Relaxed surfaces of Co5Ga (C2/m)

Miller indices refer to the conventional cell with roughly a = 7.9 Å, b = 3.6 Å, c = 5.0 Å, beta = 108.0°. A slab's termination, or an adsorbate's site, needn't be the most stable one. Unless it was free, the lattice is the bulk crystal's, which may come from another functional.

A (11-2) slab (25 Co and 5 Ga atoms, net moment 43.7 μB), relaxed in r2SCAN:
30
Lattice="4.3675 0 0 -0.0058 7.5451 0 0 0 22.2878" pbc="T T F"
Ga 2.164 3.734 6.751
Co 2.186 1.222 7.115
Co 4.33 2.431 7.07
Co 0.007 4.982 7.119
Co 2.189 6.268 7.1
Co 4.345 7.521 7.142
Co 2.908 2.549 9.031
Co 2.868 0.03 9.075
Co 0.749 1.32 9.052
Co 0.721 3.743 9.095
Co 2.882 4.999 9.087
Ga 0.688 6.297 9.153
Ga 3.653 1.263 11.144
Co 1.491 2.537 11.099
Co 3.694 3.811 11.098
Co 1.467 5.036 11.144
Co 3.606 6.26 11.19
Co 1.442 7.534 11.188
Ga 2.245 3.774 13.135
Co 2.189 1.206 13.236
Co 0.07 2.496 13.213
Co 0.051 5.073 13.201
Co 2.212 6.329 13.193
Co 0.025 7.522 13.256
Co 2.956 2.55 15.145
Co 2.976 0.095 15.217
Co 0.753 1.305 15.173
Co 0.744 3.803 15.188
Co 2.926 5.09 15.169
Ga 0.769 6.337 15.537

A (11-2) slab with O added as an adsorbate (50 Co, 10 Ga and 1 O atoms, net moment 88.2 μB), relaxed in r2SCAN with the first 36 atoms held:
61
Lattice="4.3618 7.5451 0 -4.3733 7.5451 0 0 0 22.2878" pbc="T T F"
Ga -2.209 11.279 5.501
Ga 2.159 11.279 5.501
Co -0.038 2.431 5.82
Co -2.179 6.268 5.85
Co 2.189 6.268 5.85
Co -0.043 9.976 5.82
Co 0.007 4.982 5.869
Co -0.023 7.521 5.892
Co 4.345 7.521 5.892
Co -2.187 8.767 5.865
Co 2.18 8.767 5.865
Co 0.001 12.527 5.869
Co 0.749 1.32 7.802
Co -1.46 2.549 7.781
Co 0.721 3.743 7.845
Co -1.486 4.999 7.837
Co 2.882 4.999 7.837
Co -1.505 7.575 7.825
Co 2.863 7.575 7.825
Co 0.744 8.865 7.802
Co -1.466 10.094 7.781
Co 0.716 11.288 7.845
Ga 0.688 6.297 7.903
Ga 0.683 13.843 7.903
Co -0.673 3.811 9.848
Co -2.883 10.082 9.849
Co 1.485 10.082 9.849
Co -0.679 11.356 9.848
Ga -0.714 1.263 9.894
Co -2.901 5.036 9.894
Co 1.467 5.036 9.894
Co -0.761 6.26 9.94
Co 3.606 6.26 9.94
Co -2.925 7.534 9.938
Co 1.442 7.534 9.938
Ga -0.72 8.808 9.894
Ga -2.133 3.778 11.866
Co -2.162 6.337 11.929
Ga -2.132 11.32 11.917
Co 0.063 2.514 11.963
Co 0.048 5.055 11.959
Co 2.213 6.324 11.959
Co -4.339 7.518 11.996
Co 0.019 7.522 11.979
Co -2.186 8.767 11.985
Co 2.182 8.754 11.965
Co 0.049 10.039 11.981
Co 0.035 12.605 11.967
Co 0.709 1.267 13.896
Co -1.426 2.536 13.873
Co -1.454 5.072 13.907
Co -1.411 7.619 13.939
Co 2.954 7.647 13.94
Co 0.741 8.827 13.911
Co 0.8 11.337 13.943
Co 0.711 3.776 14.004
Co 2.935 5.116 14.015
Co -1.39 10.012 13.976
Ga 0.736 6.353 14.205
Ga -3.598 6.331 14.251
O -2.127 11.274 15.094

A (11-2) slab with O added as an adsorbate (50 Co, 10 Ga and 1 O atoms, net moment 88 μB), relaxed in r2SCAN with the first 36 atoms held:
61
Lattice="4.3618 7.5451 0 -4.3733 7.5451 0 0 0 22.2878" pbc="T T F"
Ga -2.209 11.279 5.501
Ga 2.159 11.279 5.501
Co -0.038 2.431 5.82
Co -2.179 6.268 5.85
Co 2.189 6.268 5.85
Co -0.043 9.976 5.82
Co 0.007 4.982 5.869
Co -0.023 7.521 5.892
Co 4.345 7.521 5.892
Co -2.187 8.767 5.865
Co 2.18 8.767 5.865
Co 0.001 12.527 5.869
Co 0.749 1.32 7.802
Co -1.46 2.549 7.781
Co 0.721 3.743 7.845
Co -1.486 4.999 7.837
Co 2.882 4.999 7.837
Co -1.505 7.575 7.825
Co 2.863 7.575 7.825
Co 0.744 8.865 7.802
Co -1.466 10.094 7.781
Co 0.716 11.288 7.845
Ga 0.688 6.297 7.903
Ga 0.683 13.843 7.903
Co -0.673 3.811 9.848
Co -2.883 10.082 9.849
Co 1.485 10.082 9.849
Co -0.679 11.356 9.848
Ga -0.714 1.263 9.894
Co -2.901 5.036 9.894
Co 1.467 5.036 9.894
Co -0.761 6.26 9.94
Co 3.606 6.26 9.94
Co -2.925 7.534 9.938
Co 1.442 7.534 9.938
Ga -0.72 8.808 9.894
Co 0.039 2.495 11.93
Ga -2.163 3.775 11.909
Co 0.024 5.066 11.927
Co -2.159 6.344 11.921
Co 2.212 6.304 11.965
Co -4.353 7.528 11.973
Co 0.022 7.515 11.976
Co 2.176 8.742 11.956
Co -2.186 8.767 11.979
Co 0.028 10.033 11.982
Ga -2.148 11.316 11.961
Co 0.038 12.604 11.969
Co 0.758 1.335 13.885
Co -1.415 2.533 13.891
Co 0.675 3.79 13.922
Co -1.41 5.053 13.885
Co -1.363 7.628 13.934
Co 2.989 7.624 13.931
Co 0.807 8.813 13.889
Co -1.419 9.982 14.046
Co 0.787 11.312 14.011
Co -1.397 12.684 14.027
Ga 0.774 6.316 14.242
Ga -3.527 6.399 14.196
O -0.734 11.315 15.113

A (11-2) slab with O added as an adsorbate (50 Co, 10 Ga and 1 O atoms, net moment 88.2 μB), relaxed in r2SCAN with the first 36 atoms held:
61
Lattice="4.3618 7.5451 0 -4.3733 7.5451 0 0 0 22.2878" pbc="T T F"
Ga -2.209 11.279 5.501
Ga 2.159 11.279 5.501
Co -0.038 2.431 5.82
Co -2.179 6.268 5.85
Co 2.189 6.268 5.85
Co -0.043 9.976 5.82
Co 0.007 4.982 5.869
Co -0.023 7.521 5.892
Co 4.345 7.521 5.892
Co -2.187 8.767 5.865
Co 2.18 8.767 5.865
Co 0.001 12.527 5.869
Co 0.749 1.32 7.802
Co -1.46 2.549 7.781
Co 0.721 3.743 7.845
Co -1.486 4.999 7.837
Co 2.882 4.999 7.837
Co -1.505 7.575 7.825
Co 2.863 7.575 7.825
Co 0.744 8.865 7.802
Co -1.466 10.094 7.781
Co 0.716 11.288 7.845
Ga 0.688 6.297 7.903
Ga 0.683 13.843 7.903
Co -0.673 3.811 9.848
Co -2.883 10.082 9.849
Co 1.485 10.082 9.849
Co -0.679 11.356 9.848
Ga -0.714 1.263 9.894
Co -2.901 5.036 9.894
Co 1.467 5.036 9.894
Co -0.761 6.26 9.94
Co 3.606 6.26 9.94
Co -2.925 7.534 9.938
Co 1.442 7.534 9.938
Ga -0.72 8.808 9.894
Ga -2.129 3.774 11.887
Co -2.164 6.335 11.944
Co 2.205 6.334 11.939
Ga -2.151 11.325 11.899
Co 0.038 12.619 11.942
Co 0.046 2.493 11.966
Co 0.042 5.057 11.956
Co -4.339 7.535 12.014
Co 0.014 7.515 11.984
Co -2.2 8.76 12.001
Co 2.189 8.762 11.98
Co 0.06 10.038 11.954
Co -1.445 5.111 13.902
Co 2.938 7.568 13.939
Co 0.764 8.828 13.898
Co -1.359 10.076 13.884
Co 0.742 11.349 13.923
Co -1.425 12.638 13.917
Co -1.47 2.578 13.958
Co 0.845 3.808 13.994
Co -1.388 7.633 13.956
Co -3.598 8.807 14.001
Ga -3.6 6.324 14.271
Ga 0.758 6.325 14.262
O -0.005 2.571 15.079

A (001) slab (15 Co and 3 Ga atoms, net moment 26.2 μB), relaxed in r2SCAN with the first 6 atoms held:
18
Lattice="3.5595 0 0 -1.7798 3.9885 0 0 0 27.5164" pbc="T T F"
Co 0 1.587 11.782
Co 1.78 0.014 12.59
Co 1.78 2.376 13.348
Co 0 0.75 14.106
Co 0 3.166 14.914
Ga 1.78 1.57 15.734
Co 0 3.222 7.209
Co 1.78 1.592 7.838
Co 0 0.045 8.521
Co 0 2.344 9.338
Co 1.78 0.78 10.139
Ga 1.78 3.177 10.945
Co 1.78 3.96 16.573
Co 0 2.396 17.368
Co 1.78 0.781 18.095
Co 1.78 3.115 18.91
Co 0 1.527 19.638
Ga 0 3.966 20.421
